Relaxed structures: Fm-3m Co(111) on P63/mmc Ti2AlN(0001)

4 cells of Co(111) on 3 of Ti2AlN(0001), with [1-10] along [1-100]; the film is strained by +4.0% and +4.0% in the plane and −4.4% along its normal. The learned potential PET-MAD placed the film on the substrate, for up to three pairs of terminations. DFT then relaxed up to 6 Å on each side of the interface, with the rest of the substrate held and the rest of the film rigid, and the same atoms of each slab alone.

The strained slab of Fm-3m Co(111) alone (Co24), relaxed in r2SCAN+rVV10:
24
Lattice="0 5.1531 0 -4.4627 -2.5765 0 0 0 23.04" pbc="T T F"
Co -3.684 -1.279 6.641
Co -1.452 0.009 6.641
Co -3.684 1.298 6.641
Co -1.452 2.586 6.641
Co -2.942 0.006 8.518
Co -0.71 1.294 8.518
Co -2.942 2.582 8.518
Co -0.71 3.871 8.518
Co -4.426 0.012 10.517
Co -2.194 1.301 10.517
Co -4.426 2.589 10.517
Co -2.194 3.877 10.517
Co -3.68 -1.273 12.486
Co -1.449 0.015 12.486
Co -3.68 1.303 12.486
Co -1.449 2.592 12.486
Co -2.937 0.015 14.418
Co -0.705 1.303 14.418
Co -2.937 2.591 14.418
Co -0.705 3.88 14.418
Co -4.424 0.015 16.35
Co -2.193 1.303 16.35
Co -4.424 2.591 16.35
Co -2.193 3.88 16.35
